Relaxed structures from a DFT study of a Si dangling bond (backed by three Si, a centre of the Pb family) near the interface of Si2N2O on Si(001)

They can include metastable forms and reference structures, such as a clean host or a free molecule. Learned potentials proposed many of the starting structures, and made any amorphous part.

A reaction's end (H10N50O25Si161), relaxed in r2SCAN:
246
Lattice="11.5491 0 0 0 11.5491 0 -0.0578 0.2343 28.0609" pbc="T T T"
O 7.345 7.483 0.098
N 11.312 0.238 0.163
N 3.486 3.339 0.353
Si 9.479 3.918 0.711
Si 6.526 11.491 0.671
Si 1.368 0.339 0.887
Si 5.086 3.705 0.915
Si 5.88 7.636 0.86
Si 1.352 7.773 0.902
Si 9.687 0.104 0.978
Si 10.464 7.814 0.985
Si 2.06 4.03 1.132
Si 1.886 9.814 2.031
Si 5.802 1.818 2.1
Si 9.609 5.877 2.072
Si 5.951 9.649 2.093
Si 9.512 2.069 2.242
Si 5.572 5.716 2.18
Si 9.745 9.681 2.245
Si 1.659 2.093 2.405
Si 1.909 5.986 2.359
Si 7.632 5.821 3.439
Si 3.886 9.764 3.371
Si 3.795 1.924 3.477
Si 7.612 1.997 3.584
Si 11.46 5.782 3.591
Si 7.774 9.624 3.564
Si 0.081 9.754 3.608
Si 11.346 2.049 3.733
Si 3.814 5.935 3.683
Si 3.817 0.052 4.877
Si 3.821 3.888 4.861
Si 7.659 3.945 4.89
Si 7.67 7.71 4.906
Si 11.521 7.772 4.909
Si 3.854 7.904 4.907
Si 7.686 11.589 4.903
Si 11.499 0.083 5.003
Si 11.463 3.954 5.04
Si 5.746 0.068 6.249
Si 5.731 3.945 6.242
Si 1.913 0.08 6.286
Si 9.567 0.054 6.326
Si 1.915 3.902 6.261
Si 9.53 3.943 6.329
Si 1.912 7.793 6.263
Si 5.757 7.81 6.293
Si 9.593 7.756 6.29
Si 1.91 2.005 7.643
Si 5.75 2.018 7.602
Si 1.927 5.834 7.602
Si 5.724 5.85 7.631
Si 1.886 9.707 7.646
Si 9.57 2.003 7.658
Si 9.577 5.847 7.681
Si 5.751 9.731 7.658
Si 9.566 9.684 7.676
Si 3.835 2.031 8.985
Si 7.647 2.015 9.006
Si 11.519 2.009 8.988
Si 0.001 5.808 8.974
Si 3.809 5.825 9.005
Si 7.641 5.842 9.019
Si 3.816 9.723 9.011
Si 7.65 9.729 9.047
Si 11.519 9.699 9.013
Si -0.005 7.729 10.314
Si 3.809 7.762 10.322
Si 3.825 0.135 10.357
Si 7.652 0.127 10.399
Si 11.521 0.102 10.356
Si -0.014 3.907 10.391
Si 3.806 3.913 10.408
Si 7.654 3.911 10.405
Si 7.64 7.772 10.351
Si 9.609 7.734 11.635
Si 9.606 0.114 11.722
Si 1.903 0.173 11.716
Si 5.71 7.734 11.688
Si 1.904 7.768 11.69
Si 5.718 0.138 11.761
Si 1.884 3.908 11.809
Si 5.725 3.892 11.78
Si 9.604 3.902 11.758
Si 9.619 9.664 12.942
Si 1.894 9.753 12.949
Si 5.686 9.682 12.966
Si 5.74 5.83 13.096
Si 1.911 5.88 13.113
Si 9.572 5.864 13.061
Si 5.713 2.021 13.243
Si 9.65 1.991 13.173
Si 1.88 2.006 13.256
Si 7.654 9.544 14.187
Si 3.769 9.706 14.322
Si -0.009 9.837 14.281
Si 11.488 5.99 14.402
Si 7.724 1.95 14.517
Si 3.851 5.818 14.492
Si 7.663 5.79 14.457
Si 3.784 1.998 14.697
Si 11.509 2.045 14.69
Si 7.642 11.371 15.568
Si 3.773 7.816 15.709
Si 7.588 7.76 15.726
Si -0.026 8.008 15.666
Si 7.799 3.904 15.889
Si 0.006 4.188 15.873
Si 3.802 11.449 15.89
Si 11.431 11.504 15.95
Si 3.813 4.023 16.065
Si 9.546 8.245 16.898
Si 5.843 10.702 16.89
Si 1.854 7.882 17.075
Si 5.642 8.186 17.06
Si 5.886 3.678 17.228
Si 1.848 11.11 17.245
Si 9.331 11.131 17.154
Si 9.705 4.466 17.297
Si 1.831 4.671 17.328
O 9.169 1.015 17.982
N 1.696 6.326 18.023
N 1.913 9.455 17.976
N 9.083 9.607 18.047
H 11.364 2.229 18.069
H 11.431 1.51 18.248
N 6.063 2.204 18.271
H 9.948 3.434 18.32
Si 9.761 6.609 18.449
O 5.307 7.277 18.429
O 1.624 3.564 18.53
N 2 0.669 18.581
N 6.296 4.704 18.623
Si 6.144 0.501 18.727
N 8.251 7.168 19.083
Si 1.748 2.211 19.407
Si 5.489 5.987 19.424
Si 8.81 1.463 19.488
Si 6.622 3.277 19.512
Si 8.291 8.86 19.476
N 11.015 7.063 19.629
N 4.86 11.199 19.601
Si 3.331 0.343 19.719
Si 1.109 6.569 19.676
Si 1.656 9.464 19.68
N 7.47 0.484 19.891
H 7.907 6.681 19.906
O 6.809 9.387 19.935
N 3.378 2.041 20.003
N 8.22 3.023 19.974
N 4.097 5.148 20.004
O 0.075 9.669 20.017
N 2.1 7.92 20.338
O 10.101 1.169 20.425
N 2.513 10.637 20.605
Si 4.106 3.419 20.677
Si 10.842 8.416 20.713
N 1.318 5.33 20.783
O 6.267 6.48 20.828
Si 5.506 10.009 20.752
N 0.794 2.495 20.912
O 5.702 3.144 20.858
N 9.224 8.8 20.938
Si 2.979 5.482 21.243
N 4.719 8.59 21.434
Si 7.472 0.342 21.603
Si 10.835 2.066 21.57
Si 8.42 3.272 21.688
O 10.034 3.495 21.773
Si 1.318 3.908 21.772
Si 3.066 8.134 21.809
N 3.033 3.889 21.876
N 6.01 11.131 21.999
H 7.69 4.449 22.137
Si 5.901 7.453 22.106
O -0.03 8.206 22.18
Si 2.406 10.782 22.278
N 8.7 10.985 22.336
N 8.022 1.778 22.494
N 3.036 6.588 22.521
Si 8.675 9.301 22.479
N 7.159 8.482 22.742
O 3.593 11.734 22.728
O 1.055 11.423 22.837
N 2.581 9.264 22.987
Si 5.114 0.324 23.224
N 10.74 1.427 23.198
Si 9.127 0.723 23.406
N 5.154 2.037 23.381
H 6.034 2.533 23.422
N 0.785 4.26 23.427
N 5.367 6.39 23.463
H 6.773 8.828 23.623
Si 11.088 8.081 23.74
Si 0.796 1.089 23.881
O 7.93 6.07 23.861
N 10.518 6.505 23.927
N 9.724 9.133 23.912
N 2.184 2.126 23.954
Si 3.76 5.978 23.99
Si 3.858 2.61 24.298
N 3.478 4.318 24.438
Si 11.3 5.106 24.413
Si 6.511 5.97 24.61
Si 2.182 9.368 24.642
Si 1.871 3.68 24.66
Si 9.195 5.951 24.817
N 0.866 8.224 24.843
N 5.388 11.356 24.82
H 1.77 10.705 24.948
N 8.508 11.572 24.901
N 9.855 4.359 25.008
H 5.201 10.41 25.126
O 6.534 4.467 25.218
Si 9.193 10.04 25.277
O 0.545 0.721 25.444
N 3.196 6.79 25.408
O 3.442 9.304 25.738
O 6.42 7.111 25.777
N 0.654 5.539 25.864
Si 1.498 6.989 25.87
N 4.11 2.08 25.967
Si 5.397 0.975 26.072
N 6.843 1.956 26.142
O 8.061 9.195 26.102
O 8.906 6.692 26.236
N 9.774 1.746 26.319
N 1.614 3.245 26.329
O 10.398 10.495 26.282
Si 8.239 0.985 26.364
Si 9.743 3.441 26.438
Si 10.96 0.485 26.538
Si 6.857 3.625 26.593
Si 7.687 7.709 26.6
Si 3.537 7.95 26.648
Si 2.924 2.44 27.139
Si 0.78 4.427 27.249
N 8.351 3.89 27.358
N 1.975 7.676 27.388
O 5.427 11.659 27.462
O 5.764 4.242 27.572
H 10.006 8.192 27.634
N 10.77 3.992 27.688
O 4.702 8.031 27.73
O 2.391 1.018 27.782
N 8.125 0.291 28

A reaction's end (H10N50O25Si161), relaxed in HSE06:
246
Lattice="11.5491 0 0 0 11.5491 0 -0.0578 0.2343 28.0609" pbc="T T T"
O 7.346 7.48 0.1
N 11.328 0.223 0.171
N 3.508 3.325 0.372
Si 9.506 3.907 0.728
Si 6.546 11.494 0.678
Si 1.38 0.329 0.897
Si 5.103 3.692 0.941
Si 5.884 7.632 0.862
Si 1.362 7.76 0.908
Si 9.705 0.099 0.984
Si 10.476 7.804 1.01
Si 2.083 4.016 1.145
Si 1.892 9.803 2.041
Si 5.819 1.808 2.124
Si 9.623 5.865 2.091
Si 5.961 9.648 2.096
Si 5.583 5.713 2.191
Si 9.531 2.06 2.255
Si 9.756 9.678 2.257
Si 1.673 2.082 2.415
Si 1.921 5.978 2.367
Si 3.895 9.76 3.376
Si 3.807 1.915 3.488
Si 7.641 5.815 3.45
Si 7.631 1.992 3.6
Si 11.473 5.775 3.601
Si 7.782 9.62 3.57
Si 0.091 9.748 3.619
Si 11.361 2.044 3.746
Si 3.824 5.932 3.694
Si 3.825 0.045 4.886
Si 3.831 3.882 4.867
Si 7.67 3.942 4.901
Si 7.679 7.706 4.913
Si 11.529 7.766 4.916
Si 3.862 7.902 4.914
Si 7.697 11.582 4.912
Si 11.509 0.077 5.012
Si 11.474 3.949 5.053
Si 5.739 3.94 6.249
Si 1.921 0.076 6.293
Si 5.754 0.064 6.254
Si 1.927 3.898 6.27
Si 9.539 3.941 6.34
Si 1.919 7.79 6.269
Si 5.764 7.806 6.298
Si 9.6 7.752 6.297
Si 9.576 11.598 6.335
Si 1.917 2.001 7.649
Si 5.756 2.013 7.607
Si 1.934 5.832 7.608
Si 5.729 5.846 7.635
Si 1.89 9.704 7.649
Si 9.576 1.999 7.665
Si 9.582 5.846 7.691
Si 5.757 9.728 7.66
Si 9.572 9.679 7.683
Si 3.841 2.028 8.989
Si 7.651 2.011 9.012
Si 11.525 2.006 8.994
Si 0.007 5.806 8.98
Si 3.816 5.824 9.01
Si 7.643 5.84 9.026
Si 3.819 9.724 9.009
Si 11.525 9.696 9.017
Si 7.652 9.727 9.05
Si 0 7.729 10.318
Si 3.813 7.768 10.319
Si 3.827 0.131 10.357
Si 7.653 0.123 10.405
Si 11.526 0.099 10.36
Si -0.011 3.905 10.395
Si 3.807 3.91 10.41
Si 7.654 3.908 10.41
Si 7.636 7.772 10.355
Si 9.608 7.738 11.63
Si 9.608 0.111 11.723
Si 1.907 0.17 11.718
Si 5.704 7.746 11.693
Si 1.912 7.767 11.69
Si 5.715 0.134 11.763
Si 1.887 3.904 11.812
Si 5.722 3.89 11.783
Si 9.605 3.9 11.758
Si 9.622 9.662 12.945
Si 9.567 5.869 13.049
Si 1.903 9.749 12.95
Si 5.688 9.688 12.986
Si 5.717 5.838 13.087
Si 1.914 5.879 13.11
Si 5.704 2.014 13.241
Si 9.649 1.987 13.171
Si 1.881 2 13.258
Si 7.664 9.562 14.202
Si 3.767 9.704 14.341
Si -0.001 9.832 14.277
Si 7.642 5.812 14.423
Si 11.486 5.999 14.383
Si 7.715 1.948 14.505
Si 3.841 5.808 14.507
Si 3.78 1.988 14.705
Si 11.507 2.042 14.686
Si 7.654 11.385 15.595
Si 3.768 7.81 15.722
Si 7.59 7.765 15.719
Si -0.024 8.004 15.663
Si 7.763 3.926 15.829
Si -0.015 4.193 15.839
Si 3.791 11.445 15.913
Si 11.436 11.496 15.941
Si 3.797 4.005 16.083
Si 9.548 8.238 16.896
Si 5.844 10.694 16.897
Si 1.846 7.867 17.087
Si 5.649 8.179 17.056
Si 5.894 3.671 17.226
Si 9.655 4.457 17.216
Si 9.364 11.126 17.168
Si 1.786 4.641 17.325
Si 1.825 11.106 17.267
O 9.305 0.992 18.031
N 1.687 6.3 18.028
N 1.901 9.447 17.985
N 9.1 9.597 18.042
H 9.839 3.293 18.091
N 6.107 2.196 18.258
Si 9.767 6.596 18.438
O 5.332 7.256 18.417
O 1.495 3.491 18.485
N 1.938 0.657 18.617
N 6.32 4.688 18.621
Si 6.165 0.499 18.73
N 8.266 7.165 19.082
Si 1.732 2.204 19.433
Si 5.513 5.974 19.417
Si 8.858 1.457 19.506
Si 6.659 3.261 19.505
H 10.991 4.245 19.458
Si 8.306 8.857 19.471
N 11.028 7.061 19.62
N 4.867 11.218 19.607
Si 3.324 0.343 19.715
Si 1.121 6.558 19.684
Si 1.664 9.456 19.691
N 7.5 0.485 19.886
H 7.915 6.683 19.903
O 6.824 9.397 19.927
N 3.375 2.052 19.971
N 8.256 3.017 19.989
H 10.591 4.513 20.018
N 4.122 5.13 19.994
O 0.092 9.662 20.047
N 2.114 7.91 20.339
O 10.128 1.179 20.469
N 2.54 10.623 20.612
Si 4.129 3.414 20.659
Si 10.852 8.402 20.712
Si 5.521 10.015 20.75
O 5.719 3.115 20.837
N 1.364 5.321 20.792
O 6.274 6.474 20.825
N 9.235 8.796 20.933
N 0.811 2.494 20.955
Si 3.018 5.476 21.243
N 4.738 8.591 21.432
Si 7.495 0.328 21.601
Si 10.85 2.066 21.622
Si 8.42 3.243 21.712
Si 1.362 3.903 21.797
Si 3.087 8.133 21.803
O 10.025 3.473 21.864
N 3.077 3.882 21.88
N 6.028 11.131 21.997
H 7.672 4.413 22.149
Si 5.913 7.447 22.104
O -0.036 8.168 22.181
Si 2.43 10.775 22.286
N 8.715 10.969 22.345
N 8.031 1.75 22.508
N 3.082 6.586 22.513
Si 8.691 9.287 22.478
N 7.176 8.467 22.739
O 3.619 11.72 22.741
O 1.09 11.433 22.844
N 2.589 9.252 22.985
Si 5.138 0.322 23.231
N 10.758 1.401 23.231
Si 9.141 0.702 23.417
N 5.17 2.032 23.395
H 6.047 2.53 23.43
N 0.812 4.261 23.44
N 5.392 6.386 23.47
H 6.794 8.806 23.622
Si 11.095 8.062 23.744
Si 0.821 1.082 23.902
O 7.953 6.047 23.876
N 9.737 9.12 23.913
N 2.199 2.134 23.968
Si 3.784 5.975 23.992
N 10.53 6.49 23.956
Si 3.871 2.606 24.308
N 3.497 4.318 24.446
Si 11.319 5.092 24.429
Si 6.533 5.971 24.622
Si 2.187 9.345 24.64
Si 1.893 3.689 24.684
Si 9.21 5.931 24.84
N 0.877 8.199 24.839
N 5.413 11.356 24.828
H 1.751 10.676 24.941
N 8.528 11.562 24.915
N 9.88 4.348 25.032
H 5.201 10.418 25.138
O 6.553 4.481 25.257
Si 9.215 10.031 25.281
N 3.211 6.792 25.405
O 0.577 0.708 25.463
O 3.442 9.3 25.74
O 6.441 7.126 25.771
N 0.693 5.511 25.868
Si 1.516 6.974 25.87
N 4.129 2.078 25.976
Si 5.424 0.981 26.074
N 6.871 1.956 26.146
O 8.097 9.184 26.115
N 9.799 1.733 26.329
N 1.64 3.233 26.346
O 8.911 6.674 26.254
O 10.421 10.486 26.28
Si 8.262 0.978 26.375
Si 10.98 0.472 26.546
Si 9.77 3.427 26.458
Si 6.885 3.619 26.614
Si 7.704 7.705 26.608
Si 3.542 7.948 26.651
Si 2.946 2.429 27.156
Si 0.805 4.411 27.263
N 8.381 3.874 27.378
N 1.982 7.665 27.39
O 5.454 11.673 27.467
O 5.8 4.216 27.609
N 10.796 3.98 27.705
O 4.705 8.021 27.734
H 10.011 8.173 27.661
O 2.409 1.012 27.802
N 8.144 0.291 28.011

A reaction's end (H10N50O25Si161), relaxed in HSE06:
246
Lattice="11.5491 0 0 0 11.5491 0 -0.0578 0.2343 28.0609" pbc="T T T"
O 7.331 7.495 0.089
N 11.314 0.234 0.159
N 3.492 3.33 0.363
Si 9.492 3.918 0.721
Si 6.534 11.505 0.673
Si 1.367 0.336 0.886
Si 5.087 3.698 0.934
Si 5.871 7.64 0.854
Si 1.348 7.765 0.903
Si 9.692 0.108 0.973
Si 10.463 7.811 1.005
Si 2.067 4.023 1.135
Si 1.88 9.81 2.032
Si 5.808 1.816 2.119
Si 9.612 5.873 2.087
Si 5.949 9.656 2.089
Si 9.52 2.067 2.247
Si 5.572 5.72 2.184
Si 9.745 9.687 2.25
Si 1.662 2.088 2.406
Si 1.91 5.983 2.361
Si 7.63 5.821 3.445
Si 3.884 9.766 3.369
Si 3.796 1.921 3.483
Si 7.621 1.999 3.594
Si 11.464 5.78 3.596
Si 7.772 9.626 3.564
Si 0.081 9.754 3.612
Si 11.351 2.048 3.739
Si 3.814 5.937 3.688
Si 3.816 0.05 4.882
Si 3.823 3.887 4.862
Si 7.662 3.947 4.896
Si 7.671 7.712 4.908
Si 11.522 7.771 4.911
Si 3.854 7.907 4.909
Si 7.688 11.587 4.907
Si 11.502 0.082 5.007
Si 11.467 3.953 5.045
Si 5.732 3.944 6.245
Si 1.915 0.079 6.291
Si 5.746 0.068 6.251
Si 9.569 0.053 6.329
Si 1.919 3.901 6.265
Si 9.533 3.944 6.333
Si 1.912 7.794 6.265
Si 5.756 7.811 6.294
Si 9.593 7.757 6.291
Si 1.912 2.005 7.646
Si 5.75 2.017 7.604
Si 1.928 5.835 7.603
Si 5.724 5.85 7.631
Si 1.886 9.706 7.649
Si 9.571 2.002 7.659
Si 9.577 5.849 7.684
Si 5.752 9.731 7.659
Si 9.567 9.683 7.678
Si 3.836 2.031 8.987
Si 7.648 2.014 9.007
Si 11.519 2.009 8.99
Si 0.002 5.808 8.975
Si 3.81 5.826 9.005
Si 7.641 5.842 9.02
Si 3.816 9.724 9.012
Si 7.65 9.729 9.047
Si 11.519 9.699 9.015
Si -0.004 7.729 10.314
Si 3.809 7.763 10.321
Si 3.825 0.135 10.358
Si 7.652 0.127 10.4
Si 11.521 0.102 10.356
Si -0.015 3.907 10.391
Si 3.805 3.913 10.408
Si 7.654 3.911 10.406
Si 7.64 7.772 10.351
Si 9.609 7.733 11.633
Si 9.605 0.114 11.722
Si 1.902 0.173 11.715
Si 5.709 7.737 11.686
Si 1.904 7.767 11.69
Si 5.717 0.139 11.761
Si 1.883 3.907 11.809
Si 5.724 3.892 11.779
Si 9.604 3.902 11.758
Si 9.62 9.663 12.941
Si 1.893 9.752 12.947
Si 5.684 9.683 12.966
Si 5.737 5.833 13.091
Si 1.91 5.88 13.111
Si 9.571 5.865 13.059
Si 5.71 2.021 13.241
Si 9.649 1.99 13.172
Si 1.878 2.004 13.255
Si 7.654 9.546 14.184
Si 3.768 9.704 14.322
Si -0.009 9.838 14.28
Si 7.659 5.794 14.45
Si 11.487 5.993 14.401
Si 7.721 1.951 14.514
Si 3.85 5.818 14.489
Si 3.781 1.995 14.695
Si 11.508 2.044 14.689
Si 7.638 11.371 15.566
Si 3.768 7.816 15.709
Si 7.585 7.763 15.72
Si -0.029 8.01 15.665
Si 7.793 3.909 15.881
Si 0.002 4.189 15.869
Si 3.798 11.444 15.89
Si 11.43 11.502 15.951
Si 3.811 4.021 16.057
Si 9.54 8.249 16.896
Si 5.84 10.695 16.889
Si 1.849 7.88 17.078
Si 5.642 8.182 17.053
Si 5.884 3.672 17.227
Si 9.327 11.128 17.15
Si 9.697 4.473 17.285
Si 1.829 4.669 17.325
Si 1.847 11.104 17.251
O 9.17 1.003 17.988
N 1.692 6.324 18.021
N 1.911 9.451 17.979
N 9.082 9.607 18.04
H 11.367 2.235 18.062
H 11.435 1.512 18.234
N 6.062 2.199 18.265
H 9.925 3.435 18.304
Si 9.76 6.615 18.445
O 5.315 7.262 18.415
O 1.629 3.555 18.518
N 1.999 0.661 18.588
N 6.291 4.693 18.62
Si 6.143 0.498 18.726
N 8.254 7.175 19.08
Si 1.747 2.209 19.407
Si 5.487 5.98 19.418
Si 8.806 1.458 19.489
Si 6.618 3.266 19.509
Si 8.294 8.865 19.47
N 11.016 7.06 19.623
N 4.86 11.2 19.6
Si 3.33 0.34 19.721
Si 1.11 6.566 19.673
Si 1.66 9.459 19.683
N 7.463 0.486 19.891
H 7.897 6.689 19.896
O 6.813 9.395 19.932
N 3.373 2.038 20.004
N 8.218 3.018 19.968
N 4.097 5.139 19.999
O 0.084 9.662 20.026
N 2.102 7.913 20.336
O 10.097 1.17 20.424
N 2.524 10.628 20.611
Si 4.104 3.418 20.669
Si 10.844 8.409 20.709
N 1.323 5.327 20.779
O 6.259 6.479 20.82
Si 5.512 10.015 20.753
N 0.791 2.498 20.907
O 5.697 3.137 20.852
N 9.228 8.808 20.929
Si 2.981 5.482 21.237
N 4.722 8.595 21.432
Si 7.471 0.343 21.602
Si 10.832 2.066 21.566
Si 8.42 3.264 21.679
O 10.031 3.491 21.766
Si 1.321 3.905 21.772
Si 3.071 8.137 21.802
N 3.035 3.889 21.872
N 6.008 11.137 22.001
H 7.689 4.44 22.13
Si 5.899 7.452 22.099
O -0.044 8.185 22.178
Si 2.411 10.778 22.284
N 8.694 10.983 22.338
N 8.026 1.774 22.488
N 3.053 6.589 22.509
Si 8.676 9.3 22.471
N 7.162 8.477 22.731
O 1.066 11.436 22.832
O 3.597 11.719 22.752
N 2.572 9.255 22.984
Si 5.117 0.325 23.234
N 10.742 1.424 23.19
Si 9.13 0.723 23.399
N 5.15 2.036 23.389
H 6.026 2.537 23.413
N 0.782 4.261 23.424
N 5.371 6.393 23.463
H 6.777 8.82 23.61
Si 11.08 8.075 23.738
Si 0.798 1.096 23.876
O 7.932 6.059 23.867
N 10.512 6.502 23.945
N 9.723 9.135 23.905
N 2.18 2.14 23.955
Si 3.763 5.98 23.983
Si 3.85 2.613 24.299
N 3.475 4.324 24.435
Si 11.298 5.101 24.414
Si 6.514 5.983 24.615
Si 2.169 9.355 24.638
Si 1.869 3.695 24.667
Si 9.191 5.947 24.829
N 0.859 8.211 24.838
N 5.401 11.363 24.83
H 1.736 10.688 24.934
N 8.52 11.584 24.901
N 9.858 4.361 25.021
H 5.185 10.427 25.143
O 6.535 4.494 25.252
Si 9.198 10.048 25.27
O 0.543 0.721 25.435
N 3.194 6.8 25.398
O 3.423 9.308 25.741
O 6.423 7.141 25.762
N 0.678 5.516 25.851
Si 1.499 6.981 25.862
N 4.112 2.087 25.966
Si 5.408 0.993 26.07
N 6.855 1.969 26.141
O 8.077 9.202 26.101
O 8.894 6.693 26.241
N 9.782 1.75 26.324
N 1.622 3.24 26.333
O 10.401 10.5 26.275
Si 8.248 0.993 26.366
Si 9.751 3.443 26.449
Si 10.963 0.486 26.534
Si 6.869 3.632 26.609
Si 7.686 7.723 26.596
Si 3.525 7.953 26.646
Si 2.928 2.437 27.144
Si 0.79 4.42 27.25
N 8.364 3.889 27.372
N 1.965 7.666 27.384
O 5.436 11.689 27.467
O 5.782 4.226 27.603
N 10.779 3.997 27.694
O 4.687 8.025 27.73
H 9.998 8.179 27.655
O 2.392 1.019 27.788
N 8.13 0.301 28.001
